Relaxed structures: I-42d AgAlS2(101) on Ia-3d Y3Al5O12(110)

3 cells of AgAlS2(101) on 1 of Y3Al5O12(110), with [1-3-1] along [1-1-1]; the film is strained by +1.9% and −1.1% in the plane and −0.2% along its normal. The learned potential PET-MAD placed the film on the substrate, for up to three pairs of terminations. DFT then relaxed up to 6 Å on each side of the interface, with the rest of the substrate held and the rest of the film rigid, and the same atoms of each slab alone.

The interface (24 Ag, 74 Al, 120 O, 48 S and 30 Y atoms), relaxed in r2SCAN+rVV10:
296
Lattice="10.3752 0 0 -3.4584 9.7819 0 0 0 56" pbc="T T F"
O 2.892 2.296 7.517
O 6.026 1.923 7.615
Y 6.268 4.743 7.871
O -0.396 4.885 8.226
Al 4.393 2.214 8.283
O 2.365 5.058 8.294
Y 1.126 3.179 8.385
O 9.148 1.067 8.512
Al 7.525 1.707 8.605
O 2.607 8.514 8.624
Y 0.945 6.583 8.71
O 4.731 6.338 8.853
Al 4.174 7.964 8.918
O 4.798 3.785 9.045
O 7.456 6.003 8.964
O 7.617 3.453 9.054
O 1.243 1.221 9.598
Al -1.569 4.86 9.648
O 0.262 8.615 9.588
Al 3.474 4.933 9.724
Al 10.16 0.236 9.803
Al 1.756 9.605 9.843
O 5.304 8.722 9.974
O 6.725 1.007 10.066
O 4.188 1.4 10.072
O 2.338 3.563 10.411
O -0.522 6.25 10.473
Al 2.487 1.818 10.635
O -0.543 3.616 10.603
O 2.372 6.262 10.579
Y 6.206 6.728 10.709
Al -0.863 7.964 10.739
O -2.572 8.49 10.666
Y 6.189 3.144 10.87
O 4.669 4.9 11.283
O 7.504 4.935 11.311
O 9.819 0.797 11.518
O 2.14 9.021 11.533
Y 0.882 4.869 11.82
Al 9.49 2.49 11.878
Al 2.604 7.348 11.928
Y 7.756 0.021 11.953
O 7.802 2.295 12.35
O 4.287 7.559 12.332
O 2.281 1.379 12.361
O -0.493 8.421 12.452
O 5.27 2.787 12.93
Al 4.314 4.298 12.897
Al 7.79 5.514 12.933
Y -2.606 9.163 12.882
Y 4.281 0.581 12.961
O 6.797 6.979 12.96
O 0.138 3.12 13.158
O 1.591 6.662 13.158
O 2.621 3.998 13.301
O -0.892 5.784 13.301
O 6.45 0.593 13.822
O 5.654 9.189 13.822
Al 1.729 2.446 13.99
Al 6.917 2.446 13.99
Al 0 7.336 13.99
Al 5.188 7.336 13.99
O 7.383 4.298 14.158
O 4.721 5.483 14.158
O 0.837 0.893 14.679
O 0.892 8.889 14.679
O 3.321 1.771 14.822
O -1.592 8.011 14.822
Al 9.511 0.611 15.049
O 8.508 2.062 14.99
Y -0.865 4.28 15.049
Y 2.594 5.502 15.049
O 3.596 7.72 14.99
Al 2.594 9.171 15.049
O 1.263 3.517 15.511
O 0.467 6.264 15.511
O 6.025 2.625 15.679
O 6.08 7.157 15.679
Y 2.594 0 16.108
Al 4.323 2.446 16.108
Y 6.052 4.891 16.108
Al -2.594 7.336 16.108
O 3.925 4.11 16.537
O 8.18 5.672 16.537
O 9.209 0.083 16.705
O 2.895 9.699 16.705
Y 7.781 1.834 17.167
Al 0.865 3.057 17.167
O -0.837 3.518 17.226
O 2.567 6.264 17.226
Al 0.865 6.725 17.167
Y 4.323 7.948 17.167
O 4.021 1.276 17.394
O -2.292 8.506 17.394
O 1.166 1.358 17.537
O 0.563 8.424 17.537
O 7.054 3.833 18.058
O 5.05 5.949 18.058
Al 0 0 18.226
Al 5.188 0 18.226
Al -1.729 4.891 18.226
Al 3.458 4.891 18.226
O 1.867 3.833 18.394
O -0.138 5.949 18.394
O 6.354 1.358 18.915
O 5.751 8.424 18.915
O 9.209 1.276 19.058
O 2.895 8.506 19.058
O 4.35 3.518 19.226
O 7.754 6.264 19.226
Y 2.594 1.834 19.285
Al 6.052 3.057 19.285
Al 6.052 6.725 19.285
Y -0.865 7.948 19.285
O 4.021 0.083 19.747
O -2.292 9.699 19.747
O -1.263 4.11 19.915
O 2.992 5.672 19.915
Y 7.781 0 20.344
Al -0.865 2.446 20.344
Y 0.865 4.891 20.344
Al 2.594 7.336 20.344
O 0.837 2.625 20.773
O 0.892 7.157 20.773
O 6.45 3.517 20.941
O 5.654 6.264 20.941
Al 4.323 0.611 21.403
Y 4.323 4.28 21.403
Y 7.781 5.502 21.403
Al -2.594 9.171 21.403
O 3.321 2.062 21.462
O -1.592 7.72 21.462
O 8.508 1.771 21.63
O 3.596 8.011 21.63
O 6.025 0.893 21.773
O 6.08 8.889 21.773
O 2.196 4.298 22.294
O -0.467 5.483 22.294
Al 1.729 2.446 22.462
Al 6.917 2.446 22.462
Al 0 7.336 22.462
Al 5.188 7.336 22.462
O 1.263 0.593 22.63
O 0.467 9.189 22.63
O 7.825 4.003 23.142
O 4.276 5.796 23.149
O 5.328 3.142 23.236
O 6.788 6.675 23.265
Y 9.51 0.63 23.511
O 0.127 2.822 23.508
Al 2.563 5.522 23.523
O 1.587 6.983 23.514
Y 2.606 9.114 23.494
Al -0.85 4.3 23.558
O 7.393 1.348 23.956
O 4.721 8.394 24.029
O 2.606 2.246 24.135
O -0.899 7.549 24.135
Al 4.299 2.481 24.483
Y -0.878 9.771 24.513
Y 6.073 4.913 24.558
Al -2.579 7.324 24.558
O 4.731 0.803 24.849
O -2.985 8.98 25.028
O -0.562 4.887 25.197
O 2.271 4.947 25.157
Al 7.782 1.829 25.599
O 9.462 1.304 25.742
Al 4.34 7.916 25.699
Y 0.869 3.083 25.762
O 4.634 3.638 25.755
O 7.443 6.207 25.849
O 2.629 8.419 25.811
O 7.399 3.494 25.897
Y 0.878 6.661 25.892
O 4.658 6.232 26.05
Al 5.147 0.124 26.444
O 1.577 0.984 26.621
Al 3.433 4.824 26.604
O 0.18 8.814 26.588
Al 6.919 9.744 26.641
Al -1.745 4.961 26.745
O 6.805 0.948 26.795
O 5.33 8.712 26.962
O 2.491 3.314 27.269
O -0.63 3.574 27.354
O -0.789 6.487 27.397
O 4.512 1.365 27.584
Y 5.927 3.178 27.614
O 2.269 5.965 27.582
Al 2.807 1.676 27.726
Al -0.944 8.159 27.812
Y 6.171 6.589 27.88
O -2.672 8.619 27.939
O 7.312 4.868 28.047
O 4.5 4.784 28.238
Y 7.67 0.041 28.614
O 9.798 0.893 28.706
Al 9.295 2.674 28.713
O 7.539 2.267 28.994
Al 3.032 5.432 29.061
S 2.864 0.084 29.558
Al -2.862 9.575 29.662
S 4.158 7.283 29.895
S -1.23 4.136 30.374
S 2.314 3.775 30.49
S 7.525 7.44 30.59
Al 7.254 2.893 30.686
S 6.548 0.731 31.115
Al 5.682 6.62 31.478
S 1.155 7.449 31.482
Al 0.417 3.31 31.613
Al 1.035 9.605 31.572
S 0.229 1.041 31.683
S 5.839 4.323 31.693
Ag -1.062 6.997 32.478
Ag 3.581 3.502 32.678
Ag 8.545 0.205 32.838
S 3.833 1.026 33.346
S -0.552 4.378 33.354
S 4.966 7.506 33.395
Ag 2.339 7.039 33.643
Ag 7.317 3.822 33.8
Ag 1.37 0.385 33.86
S -1.907 7.787 34.728
S 7.321 1.383 34.754
S 2.713 4.636 34.76
Al 5.189 0.721 35.174
Al 0.578 3.982 35.174
Al 6.342 7.243 35.174
S 0.455 1.811 35.791
S 6.219 5.072 35.791
S 1.608 8.332 35.791
Al 8.823 0.975 36.413
Al 4.212 4.236 36.413
Al -0.399 7.497 36.413
S 4.365 2.02 36.821
S -0.246 5.281 36.821
S 5.518 8.542 36.821
Ag 2.095 1.218 37.656
Ag 7.859 4.478 37.656
Ag 3.248 7.739 37.656
S 8.111 2.019 38.281
S 3.5 5.279 38.281
S -1.111 8.54 38.281
Ag 5.713 1.43 38.907
Ag 1.102 4.69 38.907
Ag 6.866 7.951 38.907
S 1.085 2.281 39.745
S 6.849 5.541 39.745
S 2.237 8.802 39.745
Al 9.323 1.676 40.152
Al 4.712 4.937 40.152
Al 0.1 8.198 40.152
S 4.589 2.766 40.77
S -0.023 6.027 40.77
S 5.741 9.287 40.77
Al 2.582 1.93 41.392
Al 8.346 5.191 41.392
Al 3.735 8.452 41.392
S 8.499 2.975 41.799
S 3.888 6.236 41.799
S -0.723 9.497 41.799
Ag 6.229 2.173 42.634
Ag 1.618 5.433 42.634
Ag -2.994 8.694 42.634
S 1.87 2.974 43.259
S 7.634 6.234 43.259
S 3.023 9.495 43.259
Ag -0.539 2.416 43.9
Ag 5.225 5.677 43.9
Ag 0.614 8.937 43.9
S 9.864 0.01 44.723
S 5.253 3.271 44.723
S 0.642 6.531 44.723
Al 3.11 2.683 45.118
Al -1.502 5.943 45.118
Al 4.263 9.204 45.118
S 2.962 0.511 45.755
S 8.726 3.772 45.755
S 4.115 7.033 45.755
Al 6.7 2.997 46.482
Al 2.088 6.257 46.482
Al -2.523 9.518 46.482
S 6.74 0.709 46.716
S 2.129 3.969 46.716
S -2.482 7.23 46.716
Ag 0.005 2.64 47.238
Ag 5.769 5.901 47.238
Ag 1.157 9.162 47.238
Ag 8.689 0.462 48.023
Ag 4.078 3.723 48.023
Ag -0.533 6.984 48.023
S 0.606 0.584 48.498
S 6.37 3.844 48.498
S 1.759 7.105 48.498

The strained slab of I-42d AgAlS2(101) alone (24 Ag, 24 Al and 48 S atoms), relaxed in r2SCAN+rVV10:
96
Lattice="10.3752 0 0 -3.4584 9.7819 0 0 0 32" pbc="T T F"
S 3.114 0.326 6.658
S 8.877 3.587 6.658
S 4.266 6.848 6.658
S 6.642 0.71 7.447
S 2.03 3.971 7.447
S 7.795 7.231 7.447
Al 7.115 2.848 7.658
Al 2.504 6.109 7.657
Al -2.107 9.369 7.657
Al 4.648 0.002 8.217
Al 0.037 3.262 8.216
Al 5.801 6.523 8.216
S 0.068 1.01 8.751
S 5.832 4.271 8.751
S 1.221 7.532 8.751
Ag 8.103 0.177 9.437
Ag 3.491 3.438 9.436
Ag -1.12 6.698 9.437
S 3.989 1.026 10.138
S -0.622 4.286 10.138
S 5.142 7.547 10.138
Ag 1.574 0.466 10.728
Ag 7.338 3.726 10.727
Ag 2.727 6.987 10.727
S 7.331 1.312 11.596
S 2.72 4.572 11.596
S -1.891 7.833 11.596
Al 5.196 0.713 12.01
Al 0.585 3.974 12.01
Al 6.349 7.235 12.01
S 0.462 1.803 12.628
S 6.226 5.064 12.628
S 1.614 8.325 12.628
Al 8.83 0.967 13.25
Al 4.219 4.228 13.25
Al -0.392 7.489 13.25
S 4.372 2.012 13.657
S -0.239 5.273 13.657
S 5.525 8.534 13.657
Ag 2.102 1.21 14.492
Ag 7.866 4.47 14.492
Ag 3.254 7.731 14.492
S 8.118 2.011 15.117
S 3.507 5.271 15.117
S -1.105 8.532 15.117
Ag 5.72 1.422 15.743
Ag 1.108 4.682 15.743
Ag 6.872 7.943 15.743
S 1.091 2.272 16.582
S 6.855 5.533 16.582
S 2.244 8.794 16.582
Al 9.329 1.668 16.989
Al 4.718 4.929 16.989
Al 0.107 8.19 16.989
S 4.595 2.758 17.606
S -0.016 6.019 17.606
S 5.748 9.28 17.606
Al 2.588 1.922 18.228
Al 8.352 5.183 18.228
Al 3.741 8.444 18.228
S 8.506 2.967 18.636
S 3.894 6.228 18.636
S -0.717 9.489 18.636
Ag 6.235 2.165 19.471
Ag 1.624 5.425 19.471
Ag -2.987 8.686 19.471
S 1.876 2.966 20.096
S 7.64 6.226 20.096
S 3.029 9.487 20.096
Ag -0.532 2.408 20.736
Ag 5.232 5.669 20.736
Ag 0.621 8.929 20.736
S 9.871 0.002 21.56
S 5.259 3.263 21.56
S 0.648 6.523 21.56
Al 3.116 2.675 21.954
Al -1.495 5.935 21.954
Al 4.269 9.196 21.954
S 2.968 0.503 22.591
S 8.732 3.764 22.591
S 4.121 7.024 22.591
Al 6.706 2.989 23.319
Al 2.095 6.249 23.319
Al -2.516 9.51 23.319
S 6.747 0.701 23.553
S 2.136 3.961 23.553
S -2.475 7.222 23.553
Ag 0.011 2.632 24.075
Ag 5.775 5.893 24.075
Ag 1.164 9.154 24.075
Ag 8.696 0.454 24.859
Ag 4.085 3.715 24.859
Ag -0.527 6.976 24.859
S 0.613 0.576 25.335
S 6.377 3.836 25.335
S 1.766 7.097 25.335

The interface (24 Ag, 74 Al, 120 O, 48 S and 30 Y atoms), relaxed in r2SCAN+rVV10:
296
Lattice="10.3752 0 0 -3.4584 9.7819 0 0 0 56" pbc="T T F"
O 2.892 2.296 7.505
O 6.026 1.923 7.603
Y 6.268 4.743 7.859
O -0.396 4.885 8.214
Al 4.393 2.214 8.271
O 2.365 5.058 8.282
Y 1.126 3.179 8.373
O 9.148 1.067 8.5
Al 7.525 1.707 8.593
O 2.607 8.514 8.612
Y 0.945 6.583 8.698
O 4.731 6.338 8.841
Al 4.174 7.964 8.906
O 7.617 3.453 9.042
O 4.798 3.785 9.033
O 7.456 6.003 8.952
O 1.243 1.221 9.586
Al -1.569 4.86 9.636
O 0.262 8.615 9.576
Al 3.474 4.933 9.712
Al 10.16 0.236 9.791
Al 1.756 9.605 9.831
O 5.304 8.722 9.962
O 6.725 1.007 10.054
O 4.188 1.4 10.06
O 2.338 3.563 10.399
O -0.522 6.25 10.461
Al 2.487 1.818 10.623
O -0.543 3.616 10.591
O 2.372 6.262 10.567
Y 6.206 6.728 10.697
Al -0.863 7.964 10.727
O -2.572 8.49 10.654
Y 6.189 3.144 10.857
O 4.669 4.9 11.271
O 7.504 4.935 11.299
O 9.819 0.797 11.506
O 2.14 9.021 11.521
Y 0.882 4.869 11.808
Y 7.756 0.021 11.941
Al 9.49 2.49 11.866
Al 2.604 7.348 11.916
O 2.281 1.379 12.349
O 7.802 2.295 12.338
O 4.287 7.559 12.32
O -0.493 8.421 12.44
Y 4.281 0.581 12.949
O 5.27 2.787 12.918
Al 4.314 4.298 12.885
Al 7.79 5.514 12.921
O 6.797 6.979 12.948
Y -2.606 9.163 12.87
O 0.138 3.12 13.146
O 1.591 6.662 13.146
O 2.621 3.998 13.289
O -0.892 5.784 13.289
O 6.45 0.593 13.81
O 5.654 9.189 13.81
Al 1.729 2.446 13.978
Al 6.917 2.446 13.978
Al 0 7.336 13.978
Al 5.188 7.336 13.978
O 7.383 4.298 14.146
O 4.721 5.483 14.146
O 0.837 0.893 14.667
O 0.892 8.889 14.667
O 3.321 1.771 14.81
O -1.592 8.011 14.81
Al 9.511 0.611 15.037
O 8.508 2.062 14.978
Y -0.865 4.28 15.037
Y 2.594 5.502 15.037
O 3.596 7.72 14.978
Al 2.594 9.171 15.037
O 1.263 3.517 15.499
O 0.467 6.264 15.499
O 6.025 2.625 15.667
O 6.08 7.157 15.667
Y 2.594 0 16.096
Al 4.323 2.446 16.096
Y 6.052 4.891 16.096
Al -2.594 7.336 16.096
O 3.925 4.11 16.525
O 8.18 5.672 16.525
O 9.209 0.083 16.693
O 2.895 9.699 16.693
Y 7.781 1.834 17.155
Al 0.865 3.057 17.155
O -0.837 3.518 17.214
O 2.567 6.264 17.214
Al 0.865 6.725 17.155
Y 4.323 7.948 17.155
O 4.021 1.276 17.382
O -2.292 8.506 17.382
O 1.166 1.358 17.525
O 0.563 8.424 17.525
O 7.054 3.833 18.046
O 5.05 5.949 18.046
Al 0 0 18.214
Al 5.188 0 18.214
Al -1.729 4.891 18.214
Al 3.458 4.891 18.214
O 1.867 3.833 18.382
O -0.138 5.949 18.382
O 6.354 1.358 18.903
O 5.751 8.424 18.903
O 9.209 1.276 19.046
O 2.895 8.506 19.046
O 4.35 3.518 19.214
O 7.754 6.264 19.214
Y 2.594 1.834 19.273
Al 6.052 3.057 19.273
Al 6.052 6.725 19.273
Y -0.865 7.948 19.273
O 4.021 0.083 19.735
O -2.292 9.699 19.735
O -1.263 4.11 19.903
O 2.992 5.672 19.903
Y 7.781 0 20.332
Al -0.865 2.446 20.332
Y 0.865 4.891 20.332
Al 2.594 7.336 20.332
O 0.837 2.625 20.761
O 0.892 7.157 20.761
O 6.45 3.517 20.929
O 5.654 6.264 20.929
Al 4.323 0.611 21.391
O 3.321 2.062 21.45
Y 4.323 4.28 21.391
Y 7.781 5.502 21.391
O -1.592 7.72 21.45
Al -2.594 9.171 21.391
O 8.508 1.771 21.618
O 3.596 8.011 21.618
O 6.025 0.893 21.761
O 6.08 8.889 21.761
O 2.196 4.298 22.282
O -0.467 5.483 22.282
Al 1.729 2.446 22.45
Al 6.917 2.446 22.45
Al 0 7.336 22.45
Al 5.188 7.336 22.45
O 1.263 0.593 22.617
O 0.467 9.189 22.617
O 7.822 4 23.137
O 4.283 5.792 23.14
O 5.316 3.146 23.251
O 6.777 6.679 23.264
Y 9.515 0.638 23.505
O 0.14 2.816 23.485
Al -0.842 4.282 23.525
Al 2.582 5.49 23.534
O 1.602 6.96 23.499
Y 2.61 9.13 23.472
O 7.389 1.367 23.944
O 4.727 8.408 24
O 2.598 2.256 24.142
O -0.909 7.553 24.119
Y 2.579 0.008 24.481
Al 4.291 2.503 24.522
Al -2.596 7.344 24.544
Y 6.043 4.906 24.566
O 4.705 0.812 24.85
O -2.94 8.993 25.104
O -0.538 4.862 25.152
O 2.315 4.915 25.184
Al 7.804 1.876 25.575
O 9.487 1.331 25.679
Al 4.326 7.935 25.658
O 2.627 8.465 25.745
Y 0.897 3.098 25.777
O 4.637 3.612 25.834
O 7.459 6.211 25.841
Y 0.945 6.645 25.788
O 7.41 3.537 25.93
O 4.665 6.25 26.007
Al 5.15 0.129 26.427
O 0.159 8.791 26.556
O 1.646 0.982 26.709
O 6.792 1.001 26.741
Al -1.728 4.918 26.676
Al -0.001 0.049 26.761
Al 3.439 4.885 26.806
O 5.314 8.707 26.92
O -0.647 3.576 27.317
O -0.702 6.359 27.331
O 2.477 3.381 27.435
Al -1.111 7.989 27.414
O 2.287 6.163 27.455
O 4.514 1.266 27.66
Y 5.985 3.147 27.715
Al 2.844 1.728 27.796
Y 6.064 6.571 27.77
O -2.682 8.43 27.907
O 7.402 4.939 28.086
O 4.653 4.833 28.242
O 9.787 0.958 28.368
Y 7.79 0.143 28.501
Al 9.292 2.653 28.676
O 7.615 2.233 29.087
Ag 1.81 6.835 29.342
Ag 3.115 4.269 29.931
Ag -2.383 9.528 29.892
S -0.372 4.327 30.14
S 4.698 7.703 30.123
S 2.906 1.445 30.201
Ag 7.489 4.551 30.307
Ag -1.15 6.718 30.836
S 1.056 7.835 31.444
S 5.457 4.523 31.612
Ag 4.535 9.719 31.614
S -0.234 1.192 31.738
Al 4.04 0.32 31.758
Al 5.392 6.731 31.999
Al -0.146 3.428 32.131
S 6.063 1.139 32.461
S 1.913 4.34 32.541
S 7.484 7.535 32.49
Al 6.41 3.256 33.198
Al 1.838 6.492 33.2
Al -2.762 9.672 33.274
S 2.817 0.464 33.659
S 8.577 3.776 33.667
S 3.955 7.148 33.699
Ag 2.767 2.911 34.432
Ag -1.855 6.211 34.418
Ag 3.838 9.619 34.393
S 9.798 0.189 35.089
S 5.186 3.45 35.089
S 0.575 6.711 35.089
Ag -0.822 2.647 35.715
Ag 4.942 5.907 35.715
Ag 0.331 9.168 35.715
S 6.056 0.206 36.553
S 1.445 3.466 36.553
S 7.209 6.727 36.553
Al 5.913 2.422 36.96
Al 1.302 5.683 36.96
Al 7.066 8.943 36.96
S 2.155 0.001 37.578
S 7.919 3.261 37.578
S 3.308 6.522 37.578
Al 2.274 2.171 38.2
Al 8.038 5.432 38.2
Al 3.427 8.693 38.2
S 4.414 2.765 38.607
S -0.197 6.026 38.607
S 5.567 9.287 38.607
Ag 9.025 1.913 39.443
Ag 4.414 5.174 39.443
Ag -0.197 8.434 39.443
S 1.053 2.495 40.067
S 6.817 5.756 40.067
S 2.206 9.016 40.067
Ag 5.42 1.692 40.693
Ag 0.809 4.952 40.693
Ag 6.573 8.213 40.693
S 7.686 2.511 41.532
S 3.075 5.772 41.532
S -1.536 9.033 41.532
Al 1.779 1.467 41.939
Al 7.543 4.727 41.939
Al 2.932 7.988 41.939
S 3.785 2.307 42.556
S -0.826 5.567 42.556
S 4.938 8.828 42.556
Al 8.515 1.216 43.178
Al 3.904 4.477 43.178
Al -0.707 7.738 43.178
S 0.28 1.811 43.586
S 6.044 5.071 43.586
S 1.433 8.332 43.586
Ag 4.907 0.949 44.456
Ag 0.296 4.209 44.456
Ag 6.06 7.47 44.456
S 7.31 1.528 45.051
S 2.699 4.788 45.051
S -1.912 8.049 45.051
Ag 1.057 0.692 45.735
Ag 6.821 3.953 45.735
Ag 2.21 7.213 45.735
S 3.395 1.502 46.426
S -1.216 4.763 46.426
S 4.548 8.023 46.426
Al 7.98 0.491 46.969
Al 3.369 3.752 46.969
Al -1.242 7.013 46.969
Al 4.693 0.068 47.493
Al 0.082 3.329 47.493
Al 5.846 6.589 47.493
S -0.402 1.198 47.737
S 5.362 4.459 47.737
S 0.751 7.719 47.737
S 6.44 0.811 48.52
S 1.829 4.072 48.52
S 7.593 7.333 48.52

The strained slab of I-42d AgAlS2(101) alone (24 Ag, 24 Al and 48 S atoms), relaxed in r2SCAN+rVV10:
96
Lattice="10.3752 0 0 -3.4584 9.7819 0 0 0 32" pbc="T T F"
S 3.932 1.087 6.676
S -0.679 4.348 6.676
S 5.085 7.609 6.676
Ag 1.624 0.99 7.096
Ag 7.389 4.251 7.096
Ag 2.777 7.511 7.096
Ag 3.302 3.162 7.907
Ag -1.309 6.423 7.907
Ag 4.455 9.684 7.907
S -0.309 1.193 8.438
S 5.455 4.454 8.438
S 0.844 7.714 8.438
Al 4.258 0.219 8.683
Al -0.353 3.48 8.683
Al 5.411 6.74 8.683
S 6.277 1.002 9.412
S 1.666 4.263 9.412
S 7.43 7.523 9.412
Al 6.427 3.173 10.043
Al 1.815 6.433 10.043
Al -2.796 9.694 10.043
S 2.807 0.487 10.43
S 8.57 3.747 10.43
S 3.959 7.008 10.43
Ag 2.78 2.895 11.26
Ag -1.831 6.155 11.26
Ag 3.933 9.416 11.26
S 9.802 0.203 11.902
S 5.191 3.464 11.902
S 0.58 6.725 11.902
Ag -0.817 2.661 12.527
Ag 4.947 5.921 12.527
Ag 0.336 9.182 12.527
S 6.06 0.22 13.366
S 1.449 3.48 13.366
S 7.213 6.741 13.366
Al 5.918 2.436 13.773
Al 1.306 5.696 13.773
Al 7.071 8.957 13.773
S 2.159 0.015 14.39
S 7.923 3.275 14.39
S 3.312 6.536 14.39
Al 2.278 2.185 15.012
Al 8.042 5.446 15.012
Al 3.431 8.707 15.012
S 4.418 2.779 15.42
S -0.193 6.04 15.42
S 5.571 9.301 15.42
Ag 9.03 1.927 16.255
Ag 4.418 5.187 16.255
Ag -0.193 8.448 16.255
S 1.057 2.509 16.88
S 6.821 5.77 16.88
S 2.21 9.03 16.88
Ag 5.424 1.706 17.506
Ag 0.813 4.966 17.506
Ag 6.577 8.227 17.506
S 7.691 2.525 18.344
S 3.08 5.786 18.344
S -1.532 9.046 18.344
Al 1.784 1.481 18.751
Al 7.548 4.741 18.751
Al 2.937 8.002 18.751
S 3.79 2.32 19.369
S -0.822 5.581 19.369
S 4.942 8.841 19.369
Al 8.52 1.23 19.991
Al 3.909 4.491 19.991
Al -0.703 7.751 19.991
S 0.285 1.824 20.398
S 6.049 5.085 20.398
S 1.438 8.346 20.398
Ag 4.912 0.963 21.269
Ag 0.301 4.223 21.269
Ag 6.065 7.484 21.269
S 7.315 1.541 21.864
S 2.704 4.802 21.864
S -1.908 8.062 21.864
Ag 1.062 0.706 22.548
Ag 6.826 3.967 22.548
Ag 2.214 7.227 22.548
S 3.399 1.516 23.238
S -1.212 4.776 23.238
S 4.552 8.037 23.238
Al 7.985 0.505 23.781
Al 3.373 3.766 23.781
Al -1.238 7.026 23.781
Al 4.697 0.082 24.306
Al 0.086 3.343 24.306
Al 5.85 6.603 24.306
S -0.397 1.212 24.55
S 5.367 4.473 24.55
S 0.756 7.733 24.55
S 6.445 0.825 25.332
S 1.834 4.086 25.332
S 7.598 7.347 25.332
